Relaxed crystal structures

CrP3O9 (P-6c2), relaxed in r2SCAN+U:
{"group": "P-6c2", "cell": {"a": 6.527, "c": 9.551}, "sites": [["Cr", "2a", 0, 0, 0], ["P", "6k", 0.1097, 0.3793, 0.25], ["O", "6k", 0.0902, 0.6118, 0.25], ["O", "12l", 0.0046, 0.2512, 0.1168]]}

BaCrP2O7 (P-1), relaxed in r2SCAN+U:
{"group": "P-1", "cell": {"a": 5.367, "b": 7.342, "c": 7.6, "alpha": 76.58, "beta": 90.27, "gamma": 86.12}, "sites": [["Ba", "2i", 0.2225, 0.229, 0.4274], ["Cr", "2i", 0.205, 0.3509, 0.8999], ["P", "2i", 0.2763, 0.8231, 0.9021], ["P", "2i", 0.2866, 0.7352, 0.2896], ["O", "2i", 0.0644, 0.6118, 0.3006], ["O", "2i", 0.0682, 0.6868, 0.907], ["O", "2i", 0.2346, -0.0002, 0.759], ["O", "2i", 0.2644, 0.8818, 0.0956], ["O", "2i", 0.2749, 0.8469, 0.4332], ["O", "2i", 0.4673, 0.2806, 0.1014], ["O", "2i", 0.4664, 0.3831, 0.7032]]}

TbCrTeO6 (P-31c), relaxed in r2SCAN+U:
{"group": "P-31c", "cell": {"a": 5.125, "c": 9.782}, "sites": [["Tb", "2b", 0, 0, 0], ["Cr", "2c", "1/3", "2/3", 0.25], ["Te", "2d", "2/3", "1/3", 0.25], ["O", "12i", 0.009, 0.3665, 0.6407]]}
